Relaxed structures: Im-3m W(110) on P21212 As2SO6(001)

15 cells of W(110) on 2 of As2SO6(001), with [001] along [100]; the film is strained by +2.8% and −2.6% in the plane and +0.1% along its normal. The learned potential PET-MAD placed the film on the substrate, for up to three pairs of terminations. DFT then relaxed up to 6 Å on each side of the interface, with the rest of the substrate held and the rest of the film rigid, and the same atoms of each slab alone.

The strained slab of Im-3m W(110) alone (W90), relaxed in r2SCAN+rVV10:
90
Lattice="-9.2276 0 0 -4.6138 -11.4766 0 0 0 25.6" pbc="T T F"
W -12.67 -10.208 7.291
W -9.594 -10.207 7.291
W -6.518 -10.207 7.291
W -11.132 -7.912 7.291
W -8.056 -7.912 7.291
W -4.98 -7.912 7.291
W -9.594 -5.617 7.291
W -6.518 -5.617 7.291
W -3.442 -5.617 7.291
W -8.056 -3.322 7.291
W -4.98 -3.322 7.291
W -1.905 -3.321 7.291
W -9.594 -1.026 7.291
W -6.518 -1.026 7.291
W -3.442 -1.026 7.291
W -11.133 -10.207 9.441
W -8.057 -10.207 9.441
W -4.981 -10.207 9.441
W -9.595 -7.912 9.441
W -6.519 -7.912 9.441
W -3.443 -7.912 9.441
W -11.133 -5.617 9.441
W -8.057 -5.617 9.441
W -4.981 -5.617 9.441
W -9.595 -3.321 9.441
W -6.519 -3.321 9.441
W -3.443 -3.321 9.441
W -8.057 -1.026 9.441
W -4.981 -1.026 9.441
W -1.905 -1.026 9.441
W -12.672 -10.207 11.683
W -9.596 -10.207 11.683
W -6.52 -10.207 11.683
W -11.134 -7.911 11.683
W -8.058 -7.911 11.683
W -4.982 -7.911 11.683
W -9.596 -5.616 11.683
W -6.52 -5.616 11.683
W -3.444 -5.616 11.683
W -8.058 -3.321 11.683
W -4.982 -3.321 11.683
W -1.906 -3.321 11.683
W -9.596 -1.025 11.683
W -6.52 -1.025 11.683
W -3.444 -1.025 11.683
W -11.134 -10.206 13.923
W -8.058 -10.206 13.923
W -4.982 -10.206 13.923
W -9.596 -7.91 13.923
W -6.52 -7.91 13.923
W -3.445 -7.91 13.923
W -11.134 -5.615 13.923
W -8.058 -5.615 13.923
W -4.982 -5.615 13.923
W -9.596 -3.32 13.923
W -6.52 -3.32 13.923
W -3.445 -3.32 13.923
W -8.058 -1.024 13.923
W -4.982 -1.024 13.923
W -1.907 -1.024 13.923
W -12.669 -10.209 16.151
W -9.593 -10.209 16.151
W -6.517 -10.209 16.151
W -11.131 -7.913 16.151
W -8.055 -7.913 16.151
W -4.98 -7.913 16.151
W -9.593 -5.618 16.151
W -6.518 -5.618 16.151
W -3.442 -5.618 16.151
W -8.055 -3.323 16.151
W -4.98 -3.323 16.151
W -1.904 -3.323 16.151
W -9.593 -1.027 16.151
W -6.517 -1.027 16.151
W -3.442 -1.027 16.151
W -11.127 -10.21 18.307
W -8.051 -10.21 18.307
W -4.975 -10.21 18.307
W -9.589 -7.915 18.307
W -6.513 -7.915 18.307
W -3.437 -7.915 18.307
W -11.127 -5.62 18.307
W -8.051 -5.62 18.307
W -4.975 -5.62 18.307
W -9.589 -3.324 18.307
W -6.513 -3.324 18.307
W -3.437 -3.324 18.307
W -8.051 -1.029 18.307
W -4.975 -1.029 18.307
W -1.899 -1.029 18.307
